Monoclinic Mg4AlGa3Te4Se6 from first principles

Mg4AlGa3Te4Se6 was modelled from Mg2Ga2S2Se3 (P-3m1; itself a constructed crystal) by replacing S by Te, then replacing 25% of the Ga by Al in an ordered pattern.

How was it computed?
The geometry is from rev-vdW-DF2 (VASP, 450 eV cutoff) under symmetry constraints. Values from the machine-learned potential PET-OMAD-S+D3(BJ) and BEEF-vdW (VASP) follow a separate relaxation.

Computing times, on virtual CPUs of a shared Intel Xeon server
Method | k-points | One run
rev-vdW-DF2 (VASP) | 5×5×5 | 4.7 min on 16 CPUs
BEEF-vdW (VASP) | 5×5×5 | 4.7 min on 16 CPUs
HSE06+D3(BJ) (VASP) | 3×3×3 | 22 min on 16 CPUs
PET-OMAD-S+D3(BJ) | n/a | under 1 s on 1 CPU
One run is the wall time to compute the 18-atom cell from scratch, at fixed geometry with those k-points, plus any analysis of its bands, orbitals and charges, which differs between methods.

BEEF-vdW is a GGA with nonlocal correlation for dispersion forces, fitted with surface chemistry in mind.

What does the calculation predict?
Property | Method and value
Formation energy (eV/atom) | rev-vdW-DF2 gives −0.704, PET-OMAD-S+D3(BJ) gives −0.660, BEEF-vdW gives −0.700
Volume per atom (Å³) | rev-vdW-DF2 gives 25.91, PET-OMAD-S+D3(BJ) gives 24.14, BEEF-vdW gives 27.54
Bulk modulus (GPa) | PET-OMAD-S+D3(BJ) gives 45

It has no band gap in rev-vdW-DF2.

What is known of its stability?
At 0 K, PET-OMAD-S+D3(BJ) finds no imaginary vibration in a supercell of 72 atoms.

Where are the atoms?
Monoclinic, Cm (No. 8), with a = 34.013 Å, b = 4.033 Å, c = 6.947 Å, β = 101.8°
Mg 2a (0.4535, 0, 0.789), 2a (0.9530, 0, 0.286), 2a (0.5472, 0, 0.218), 2a (0.0468, 0, 0.708)
Te 2a (0.0964, 0, 0.428), 2a (0.5939, 0, 0.927), 2a (0.9052, 0, 0.574), 2a (0.4049, 0, 0.073)
Al 2a (0.1727, 0, 0.509)
Ga 2a (0.6704, 0, 0.002), 2a (0.8286, 0, 0.494), 2a (0.3283, 0, 0.994)
Se 2a (0.0002, 0, 0.001), 2a (0.4998, 0, 0.499), 2a (0.2969, 0, 0.629), 2a (0.7968, 0, 0.129), 2a (0.7024, 0, 0.372), 2a (0.2028, 0, 0.870)